Relaxed structures: Ibam SiS2(110) on P42/mnm SnO2(100)

3 cells of SiS2(110) on 6 of SnO2(100), with [1-1-3] along [001]; the film is strained by +4.7% and −4.3% in the plane and −0.3% along its normal. The learned potential PET-MAD placed the film on the substrate, for up to three pairs of terminations. DFT then relaxed up to 6 Å on each side of the interface, with the rest of the substrate held and the rest of the film rigid, and the same atoms of each slab alone.

The interface (96 O, 48 S, 24 Si and 48 Sn atoms), relaxed in r2SCAN+rVV10:
216
Lattice="-9.6145 0 0 -3.2048 -9.5039 0 0 0 51.84" pbc="T T F"
O -9.615 -7.779 6.575
O -6.41 -7.779 6.575
O -3.206 -7.779 6.575
O -9.615 -3.027 6.575
O -6.41 -3.027 6.575
O -3.206 -3.027 6.575
Sn -11.218 -7.183 7.609
Sn -8.013 -7.183 7.609
Sn -4.808 -7.183 7.609
Sn -8.013 -2.431 7.609
Sn -4.808 -2.431 7.609
Sn -1.603 -2.431 7.609
O -9.614 -6.079 8.469
O -6.41 -6.079 8.469
O -3.205 -6.079 8.469
O -9.614 -1.327 8.469
O -6.41 -1.327 8.469
O -3.205 -1.327 8.469
O -11.218 -8.531 9.126
O -8.013 -8.531 9.126
O -4.809 -8.531 9.126
O -8.013 -3.779 9.126
O -4.809 -3.779 9.126
O -1.604 -3.779 9.126
Sn -9.616 -9.499 10.011
Sn -6.411 -9.499 10.011
Sn -3.206 -9.499 10.011
Sn -9.616 -4.747 10.011
Sn -6.411 -4.747 10.011
Sn -3.206 -4.747 10.011
O -11.218 -5.681 10.919
O -8.013 -5.681 10.919
O -4.809 -5.681 10.919
O -8.013 -0.93 10.919
O -4.809 -0.93 10.919
O -1.604 -0.93 10.919
O -9.614 -8.053 11.47
O -6.41 -8.053 11.47
O -3.205 -8.053 11.47
O -9.614 -3.301 11.47
O -6.41 -3.301 11.47
O -3.205 -3.301 11.47
Sn -11.217 -7.128 12.383
Sn -8.012 -7.128 12.383
Sn -4.807 -7.128 12.383
Sn -8.012 -2.376 12.383
Sn -4.807 -2.376 12.383
Sn -1.602 -2.376 12.383
O -9.614 -6.204 13.307
O -6.41 -6.204 13.307
O -3.205 -6.204 13.307
O -9.614 -1.452 13.307
O -6.41 -1.452 13.307
O -3.205 -1.452 13.307
O -11.217 -8.58 13.836
O -8.012 -8.58 13.836
O -4.807 -8.58 13.836
O -8.012 -3.828 13.836
O -4.807 -3.828 13.836
O -1.602 -3.828 13.836
Sn -9.614 -4.752 14.759
Sn -6.41 -4.752 14.759
Sn -3.205 -4.752 14.759
Sn -6.41 0 14.759
Sn -3.205 0 14.759
Sn 0 0 14.759
O -11.217 -5.676 15.683
O -8.012 -5.676 15.683
O -4.807 -5.676 15.683
O -8.012 -0.923 15.683
O -4.807 -0.923 15.683
O -1.602 -0.923 15.683
O -9.614 -8.052 16.212
O -6.41 -8.052 16.212
O -3.205 -8.052 16.212
O -9.614 -3.3 16.212
O -6.41 -3.3 16.212
O -3.205 -3.3 16.212
Sn -11.217 -7.128 17.135
Sn -8.012 -7.128 17.135
Sn -4.807 -7.128 17.135
Sn -8.012 -2.376 17.135
Sn -4.807 -2.376 17.135
Sn -1.602 -2.376 17.135
O -9.614 -6.204 18.058
O -6.41 -6.204 18.058
O -3.205 -6.204 18.058
O -9.614 -1.452 18.058
O -6.41 -1.452 18.058
O -3.205 -1.452 18.058
O -11.217 -8.58 18.587
O -8.012 -8.58 18.587
O -4.807 -8.58 18.587
O -8.012 -3.828 18.587
O -4.807 -3.828 18.587
O -1.602 -3.828 18.587
Sn -9.614 -4.752 19.511
Sn -6.41 -4.752 19.511
Sn -3.205 -4.752 19.511
Sn -6.41 0 19.511
Sn -3.205 0 19.511
Sn 0 0 19.511
O -11.218 -5.681 20.423
O -8.012 -5.683 20.424
O -4.807 -5.68 20.423
O -8.01 -0.93 20.42
O -4.809 -0.929 20.42
O -1.604 -0.931 20.416
O -9.617 -8.061 20.979
O -6.41 -8.063 20.981
O -3.206 -8.066 20.985
O -9.61 -3.314 20.975
O -6.411 -3.312 20.979
O -3.209 -3.312 20.974
Sn -11.217 -7.122 21.885
Sn -8.014 -7.124 21.887
Sn -4.809 -7.117 21.884
Sn -8.009 -2.372 21.885
Sn -4.811 -2.37 21.88
Sn -1.602 -2.376 21.871
O -9.615 -1.389 22.734
O -3.207 -1.398 22.747
O -9.618 -6.149 22.769
O -6.413 -6.145 22.768
O -3.203 -6.147 22.769
O -6.409 -1.394 22.771
O -8.017 -8.454 23.433
O -11.211 -8.44 23.447
O -4.814 -8.434 23.438
O -8.014 -3.694 23.443
O -4.812 -3.693 23.431
O -1.6 -3.699 23.417
Sn -9.611 -0.056 24.249
Sn -9.62 -4.81 24.286
Sn -6.414 -4.812 24.29
Sn -3.205 -4.796 24.278
Sn -6.411 -0.065 24.307
Sn -3.209 -0.066 24.262
O -1.592 -0.737 25.227
O -8.022 -5.457 25.3
O -11.225 -5.391 25.328
O -4.802 -5.421 25.308
O -8.034 -0.735 25.273
O -4.795 -0.676 25.316
S -10.354 -8.069 27.268
S -2.449 -2.2 27.46
S -4.279 -8.349 27.862
S -6.395 -4.885 27.948
Si -11.91 -8.791 28.51
Si -1.278 -0.851 28.577
S -8.841 -1.393 28.741
S -9.827 -4.935 28.853
Si -9.891 -7.043 29.087
S -5.483 -1.688 29.115
Si -3.453 -2.268 29.335
Si -7.826 -5.357 29.431
Si -5.674 -3.748 29.586
S -7.937 -7.452 29.8
S -3.664 -4.246 30.073
S -11.437 -7.773 30.331
S -2.277 -0.932 30.474
S -7.118 -4.204 31.075
S -5.076 -7.149 32.498
S -10.432 -3.966 32.494
S -6.156 -0.796 32.496
S -8.418 -7.088 33.644
S -4.145 -3.92 33.644
S -9.486 -0.752 33.644
Si -8.55 -9.159 34.085
Si -6.408 -7.588 34.092
Si -4.277 -5.991 34.085
Si -2.135 -4.42 34.092
Si -9.618 -2.823 34.085
Si -7.476 -1.252 34.092
S -2.266 -6.49 34.532
S -7.607 -3.322 34.532
S -3.334 -0.155 34.532
S -5.586 -6.456 35.685
S -1.313 -3.288 35.685
S -6.654 -0.12 35.685
S -8.793 -6.397 37.291
S -4.52 -3.229 37.291
S -0.247 -0.061 37.291
S -2.499 -6.36 38.442
S -7.84 -3.192 38.442
S -3.567 -0.024 38.442
Si -12.246 -8.431 38.883
Si -10.104 -6.86 38.89
Si -7.973 -5.263 38.883
Si -5.831 -3.692 38.89
Si -3.7 -2.095 38.883
Si -1.558 -0.524 38.89
S -10.235 -8.93 39.331
S -5.962 -5.763 39.331
S -1.689 -2.595 39.331
S -3.94 -8.896 40.483
S -9.282 -5.728 40.483
S -5.009 -2.56 40.483
S -7.35 -8.639 42.057
S -3.077 -5.471 42.057
S -8.418 -2.303 42.057
S -10.701 -8.579 43.214
S -6.428 -5.411 43.214
S -2.155 -2.243 43.214
Si -8.686 -9.075 43.644
Si -6.551 -7.485 43.644
Si -4.412 -5.907 43.644
Si -2.278 -4.317 43.644
Si -9.754 -2.739 43.644
Si -7.62 -1.149 43.644
S -4.54 -7.973 44.101
S -9.882 -4.805 44.101
S -5.609 -1.637 44.101
S -7.878 -7.932 45.236
S -3.604 -4.764 45.236
S -8.946 -1.596 45.236

The strained slab of Ibam SiS2(110) alone (48 S and 24 Si atoms), relaxed in r2SCAN+rVV10:
72
Lattice="-9.6145 0 0 -3.2048 -9.5039 0 0 0 30.72" pbc="T T F"
S -10.753 -8.133 6.628
S -6.481 -4.966 6.629
S -2.208 -1.799 6.628
S -4.479 -8.088 7.743
S -9.822 -4.919 7.746
S -5.549 -1.752 7.745
Si -12.085 -8.572 8.214
Si -9.956 -6.982 8.216
Si -7.813 -5.403 8.216
Si -5.682 -3.814 8.215
Si -3.54 -2.236 8.214
Si -1.409 -0.647 8.214
S -7.941 -7.474 8.663
S -3.668 -4.307 8.662
S -9.009 -1.139 8.66
S -11.297 -7.407 9.802
S -7.023 -4.238 9.803
S -2.749 -1.072 9.801
S -5.076 -7.143 11.364
S -10.418 -3.975 11.364
S -6.144 -0.807 11.364
S -8.415 -7.084 12.51
S -4.142 -3.916 12.51
S -9.483 -0.748 12.51
Si -8.547 -9.155 12.95
Si -6.405 -7.583 12.958
Si -4.274 -5.987 12.95
Si -2.132 -4.415 12.958
Si -9.616 -2.819 12.95
Si -7.473 -1.248 12.958
S -2.263 -6.486 13.398
S -7.605 -3.318 13.398
S -3.332 -0.15 13.398
S -5.583 -6.452 14.551
S -1.31 -3.284 14.551
S -6.651 -0.116 14.551
S -8.79 -6.393 16.157
S -4.517 -3.225 16.157
S -0.244 -0.057 16.157
S -2.496 -6.356 17.308
S -7.838 -3.188 17.308
S -3.564 -0.02 17.308
Si -12.243 -8.427 17.748
Si -7.97 -5.259 17.748
Si -3.697 -2.091 17.748
Si -10.101 -6.856 17.756
Si -5.828 -3.687 17.756
Si -1.555 -0.519 17.756
S -10.232 -8.926 18.196
S -5.959 -5.758 18.196
S -1.686 -2.59 18.196
S -3.937 -8.892 19.349
S -9.279 -5.724 19.349
S -5.006 -2.556 19.349
S -7.347 -8.635 20.923
S -3.074 -5.467 20.923
S -8.415 -2.299 20.923
S -10.698 -8.575 22.08
S -6.425 -5.407 22.08
S -2.152 -2.239 22.08
Si -8.683 -9.071 22.51
Si -6.549 -7.481 22.51
Si -4.41 -5.903 22.51
Si -2.276 -4.313 22.51
Si -9.751 -2.735 22.51
Si -7.617 -1.145 22.51
S -4.537 -7.969 22.967
S -9.879 -4.801 22.967
S -5.606 -1.633 22.967
S -7.875 -7.928 24.102
S -3.602 -4.76 24.102
S -8.943 -1.592 24.102
